Relaxed structures: amorphous Co56P25B19

A learned potential made each cell by melting and quenching, and DFT then relaxed it at 0 K.

A cell of the glass, with its volume free (19 B, 56 Co and 25 P atoms), relaxed in r2SCAN:
100
Lattice="10.0068 0 0 0 10.0068 0 0 0 10.0068" pbc="T T T"
B 2.554 6.643 0.069
B 5.467 7.679 0.071
Co 1.532 0.439 0.298
Co 6.29 1.128 0.298
B 6.141 4.479 0.303
Co 8.75 4.921 0.251
Co 6.78 6.278 0.292
Co 7.258 8.741 0.325
Co 4.516 3.259 0.662
B 6.893 2.914 0.93
Co 3.779 0.821 1.012
Co 3.692 7.982 1.062
B 2.48 2.877 1.214
P 5.41 9.43 1.25
Co 2.605 5.008 1.424
Co 9.133 7.202 1.368
P 0.455 5.323 1.542
P 9.977 1.729 1.556
B 2.327 9.33 1.903
Co 1.57 7.241 1.991
Co 0.18 9.45 2.037
Co 8.008 0.894 2.07
Co 8.4 3.423 2.175
Co 5.593 4.966 2.211
P 7.642 5.684 2.248
Co 6.038 7.602 2.277
P 8.062 8.797 2.387
P 3.932 6.378 2.546
Co 1.925 1.268 2.595
Co 0.903 3.498 2.679
Co 6.074 2.417 2.784
Co 3.521 3.365 3.026
Co 4.182 9.201 3.089
P 4.258 1.34 3.194
B 0.141 7.832 3.346
Co 0.483 5.647 3.831
Co 8.168 7.183 3.857
Co 1.815 9.05 3.865
B 1.806 7.114 3.988
P 5.419 4.009 4.145
P 7.346 1.066 4.181
P 9.154 3.469 4.207
Co 7.401 4.842 4.243
Co 8.98 9.566 4.319
P 0.751 0.85 4.432
P 5.723 8.182 4.36
P 1.899 3.874 4.614
Co 3.763 7.09 4.646
Co 2.918 1.202 4.922
Co 5.374 0.435 4.966
B 2.241 5.814 4.969
B 9.194 5.979 5.279
Co 0.304 7.628 5.328
P 3.461 9.183 5.345
Co 3.806 4.519 5.413
Co 9.065 1.797 5.532
Co 6.583 2.644 5.48
P 7.328 6.371 5.981
Co 7.105 8.576 5.964
P 4.491 2.458 6.189
B 0.936 1.502 6.316
Co 8.638 4.304 6.263
Co 0.991 5.165 6.405
Co 2.292 2.898 6.588
P 9.227 9.075 6.585
Co 1.585 9.498 6.6
Co 6.124 4.783 6.696
P 4.388 6.107 6.671
Co 3.756 8.07 7.112
B 5.526 9.109 7.091
Co 3.761 0.66 7.208
Co 9.121 6.735 7.22
P 7.856 2.539 7.344
P 1.339 7.322 7.255
Co 6.314 0.911 7.536
Co 0.05 2.702 7.713
B 1.675 1.143 7.897
Co 4.224 3.947 8.01
Co 5.909 7.135 8.026
B 1.977 4.091 8.085
P 9.632 4.785 8.24
Co 2.73 5.974 8.179
Co 9.873 0.235 8.375
B 5.969 5.107 8.668
P 4.766 1.807 8.886
Co 6.49 3.188 8.88
B 3.014 0.308 9.012
P 7.818 0.297 8.988
Co 2.237 8.432 8.979
Co 4.783 9.329 9.018
B 3.983 7.432 9.081
Co 2.668 2.328 9.203
P 8.296 7.09 9.158
B 0.597 1.927 9.445
Co 0.559 6.607 9.38
B 2.937 4.376 9.579
Co 8.634 2.266 9.837
Co 0.93 3.894 9.869
Co 4.468 5.746 10.006
P 0.266 8.741 9.952

A cell of the glass, with its volume free (19 B, 56 Co and 25 P atoms), relaxed in r2SCAN:
100
Lattice="10.0257 0 0 0 10.0257 0 0 0 10.0257" pbc="T T T"
Co 2.105 4.797 0.022
B 6.648 0.625 0.058
B 1.249 8.314 0.051
Co 1.65 2.226 0.17
P 7.957 3.66 0.259
Co 8.32 5.764 0.473
Co 2.932 7.133 0.523
P 4.597 8.591 0.523
Co 2.746 9.777 0.843
Co 6.603 7.819 0.853
P 0.003 0.969 0.97
Co 0.548 6.716 1.203
Co 7.971 1.625 1.304
Co 6.025 4.934 1.27
Co 5.061 1.077 1.451
P 2.14 3.508 1.799
B 1.646 8.332 1.756
Co 9.979 3.144 1.854
P 7.197 9.662 1.956
Co 3.517 5.279 2.097
P 5.738 3.013 2.213
B 3.769 7.524 2.231
Co 8.352 7.579 2.441
P 9.182 5.519 2.485
B 2.161 6.754 2.452
B 3.57 0.619 2.635
Co 1.543 1.106 2.58
P 6.101 6.64 2.558
Co 5.193 8.925 2.656
Co 7.795 3.784 2.755
Co 1.144 5.072 3.081
Co 9.13 10.003 3.136
Co 3.698 2.747 3.153
B 8.905 2.127 3.31
Co 2.82 8.89 3.337
Co 0.599 7.773 3.434
Co 6.91 1.436 3.474
B 0.215 3.192 3.814
Co 5.346 4.527 3.929
Co 4.407 6.842 3.958
B 1.052 9.665 3.969
P 3.129 4.99 4.172
B 8.694 8.173 4.258
Co 4.448 0.637 4.435
P 2.528 1.588 4.534
Co 6.863 7.087 4.51
P 7.365 4.902 4.632
Co 9.149 6.117 4.661
Co 0.379 1.438 4.788
P 5.504 2.429 4.864
B 1.84 8.163 4.909
P 8.276 0.848 5.026
P 4.86 8.665 4.982
Co 8.574 3.168 5.149
Co 1.797 3.579 5.092
Co 1.603 6.165 5.344
B 5.649 5.907 5.623
Co 10.009 8.976 5.568
Co 2.368 9.853 5.803
B 8.284 7.715 5.905
P 0.033 4.746 6.15
Co 3.829 4.981 6.203
Co 6.213 3.941 6.283
Co 3.436 7.601 6.299
B 1.396 7.875 6.536
Co 5.974 7.866 6.62
Co 7.856 9.569 6.645
Co 7.536 5.958 6.822
Co 4.791 1.847 6.882
P 2.842 3.007 6.866
P 0.698 0.613 7.006
Co 0.495 2.771 7.128
Co 9.865 6.798 7.129
P 5.788 9.977 7.067
P 8.048 2.984 7.297
B 5.228 5.996 7.264
B 8.18 7.822 7.626
Co 1.766 4.91 7.672
B 3.462 6.095 7.824
P 3.135 9.152 7.86
B 5.928 2.97 8.027
Co 2.581 1.227 8.08
Co 7.035 1.319 8.218
Co 9.173 4.521 8.323
Co 1.978 7.378 8.325
P 8.783 0.007 8.525
Co 4.059 3.658 8.56
Co 6.303 4.876 8.752
Co 6.89 8.983 8.801
Co 4.881 7.119 8.885
Co 4.728 0.126 9.043
B 0.847 3.496 8.959
P 7.146 6.841 9.003
Co 9.281 2.208 9.239
P 0.366 6.101 9.209
Co 0.778 9.994 9.204
Co 9.185 7.999 9.509
P 3.762 1.892 9.883
Co 6.025 2.697 9.981
P 4.309 5.308 10.021

A cell of the glass, with its volume free (19 B, 56 Co and 25 P atoms), relaxed in r2SCAN:
100
Lattice="10.066 0 0 0 10.066 0 0 0 10.066" pbc="T T T"
Co 1.164 1.911 0.106
Co 4.622 4.089 0.166
B 0.089 3.856 0.286
Co 7.641 1.814 0.486
P 3.283 2.299 0.484
B 9.057 5.353 0.452
P 0.62 8.118 0.598
Co 6.992 5.521 0.724
B 9.465 2.266 0.835
Co 2.824 7.556 0.817
Co 2.048 4.113 0.853
Co 7.02 9.448 0.885
Co 4.635 0.007 1.102
Co 9.55 0.222 1.058
B 6.549 7.554 1.147
Co 2.098 9.927 1.137
P 6.39 3.454 1.238
Co 8.83 7.109 1.495
B 6.144 1.093 1.641
Co 4.884 6.213 1.647
Co 8.604 3.871 1.673
B 4.743 8.216 1.681
Co 4.641 2.362 2.162
P 2.574 5.742 2.176
Co 2.161 2.246 2.474
P 0.571 3.917 2.524
B 6.881 6.536 2.47
P 7.912 0.296 2.593
Co 1.04 7.251 2.637
B 3.648 9.374 2.557
P 0.947 0.471 2.837
Co 9.459 1.9 2.922
Co 6.553 4.779 3.129
B 2.08 8.879 3.055
Co 6.953 2.234 3.161
Co 3.584 7.46 3.191
Co 7.295 8.326 3.225
B 3.584 1.066 3.382
Co 5.463 0.341 3.538
Co 3.914 4.561 3.465
B 9.242 7.591 3.484
Co 9.572 5.544 3.665
P 8.345 3.706 3.924
B 7.74 6.526 4.001
P 5.324 8.313 4.253
Co 4.42 2.452 4.612
Co 1.982 5.769 4.611
B 0.5 7.094 4.608
B 2.169 7.776 4.609
Co 0.707 9.176 4.582
Co 3.346 9.421 4.595
Co 8.152 0.262 4.772
Co 2.072 1.413 4.754
Co 0.327 3.31 4.771
P 5.395 5.396 4.844
P 2.464 3.533 4.924
P 6.282 1.472 5.287
P 9.931 1.261 5.415
Co 8.822 7.691 5.43
Co 7.707 5.127 5.456
Co 3.925 7.026 5.551
Co 8.13 2.539 5.706
Co 6.42 7.185 5.869
Co 5.389 9.511 6.112
Co 3.863 4.579 6.199
P 3.418 0.719 6.395
Co 0.178 6.035 6.389
P 7.509 9.089 6.441
B 5.962 4.987 6.606
Co 1.27 0.525 6.83
P 9.288 4.082 6.776
P 2.326 6.173 6.913
P 0.333 8.593 6.959
Co 2.816 8.587 7.014
Co 1.314 3.48 7.059
Co 5.232 1.741 7.215
Co 8.86 0.428 7.42
P 4.986 7.87 7.487
Co 7.201 3.879 7.589
P 4.769 3.705 8.037
B 1.004 1.796 8.246
P 7.324 1.843 8.373
Co 5.689 5.898 8.37
Co 6.519 9.792 8.374
Co 2.851 4.827 8.492
Co 1.204 7.317 8.539
Co 3.045 0.938 8.668
Co 9.361 2.741 8.689
Co 0.02 5.123 8.763
P 7.884 5.512 8.82
B 1.348 3.554 9.041
Co 0.643 9.778 9.045
B 4.721 10.03 9.15
P 2.895 8.912 9.178
P 8.507 9.443 9.339
Co 7.489 7.552 9.395
B 9.477 6.863 9.572
Co 5.31 1.784 9.685
Co 5.031 8.079 9.713
P 3.906 6.062 9.778

A cell of the glass, with its volume free (19 B, 56 Co and 25 P atoms), relaxed in r2SCAN:
100
Lattice="10.0136 0 0 0 10.0136 0 0 0 10.0136" pbc="T T T"
P 0.098 2.537 0.266
Co 9.453 8.76 0.285
Co 5.848 5.043 0.595
Co 7.801 2.511 0.857
P 0.856 0.182 1.021
Co 9.467 6.361 1.08
Co 3.754 6.926 1.059
Co 2.941 9.786 1.058
Co 4.641 1.922 1.519
P 7.951 4.736 1.52
P 1.604 5.596 1.543
Co 1.396 7.854 1.541
P 5.705 8.713 1.544
Co 3.65 4.379 1.577
Co 7.029 6.81 1.827
Co 2.106 2.358 1.894
Co 7.695 9.905 1.941
Co 0.12 4.069 2.085
P 8.898 8.077 2.246
Co 9.767 1.586 2.363
B 5.03 5.669 2.495
B 3.071 8.271 2.585
P 7.647 1.853 2.885
Co 6.287 3.859 2.89
P 3.576 0.65 2.959
B 3.651 2.914 3.029
Co 4.975 7.594 3.243
Co 1.571 9.734 3.167
Co 2.658 6.273 3.297
Co 5.616 0.085 3.391
B 5.163 2.108 3.518
B 0.979 2.926 3.525
B 3.883 4.594 3.47
Co 8.401 5.476 3.526
B 6.522 6.188 3.712
Co 0.167 7.187 3.768
P 0.829 5.034 3.932
Co 7.598 7.971 3.982
P 0.285 1.08 4.406
Co 2.354 1.671 4.377
Co 9.071 3.115 4.398
P 2.043 8.093 4.453
B 7.13 4.317 4.62
Co 6.66 2.053 4.742
Co 5.087 5.435 4.723
Co 4.11 3.235 4.934
P 7.312 9.924 4.908
B 3.011 5.043 4.954
B 5.722 7.238 5.121
P 4.846 9.025 5.179
B 8.928 7.291 5.313
Co 1.529 3.675 5.436
Co 0.255 9.058 5.365
Co 7.298 6.043 5.722
Co 3.417 6.995 5.69
Co 9.738 5.515 5.776
Co 8.852 1.128 6.023
Co 2.863 9.455 6.02
P 3.416 1.539 6.275
Co 7.556 3.646 6.406
Co 6.671 8.38 6.386
P 9.746 3.114 6.612
P 5.585 4.78 6.731
P 1.572 6.379 6.735
Co 1.284 1.474 6.831
P 6.789 1.535 6.967
Co 3.389 4.766 6.964
Co 5.04 2.702 7.13
P 8.895 8.131 7.062
B 9.923 9.909 7.208
Co 4.924 0.11 7.398
B 8.844 4.707 7.578
P 3.376 8.293 7.741
Co 0.84 4.638 7.766
Co 5.015 6.689 7.795
Co 1.068 8.346 7.904
Co 7.869 9.895 7.903
P 2.406 3.081 7.955
B 6.051 8.616 8.231
Co 7.104 5.194 8.315
B 7.048 7.199 8.274
Co 8.37 2.395 8.395
Co 9.134 6.661 8.586
Co 2.41 6.437 8.793
Co 0.03 0.685 8.976
Co 6.139 1.356 9.157
P 6.451 3.411 9.367
P 4.136 5.387 9.378
P 4.091 0.832 9.467
Co 2.086 1.624 9.533
Co 4.171 3.179 9.455
B 0.657 5.64 9.505
Co 9.118 4.363 9.639
Co 4.574 8.743 9.551
B 0.808 7.42 9.673
B 2.565 8.138 9.828
P 8.038 0.48 9.931
B 7.482 6.427 9.88
Co 7.047 8.442 9.894
Co 1.794 4.091 9.979
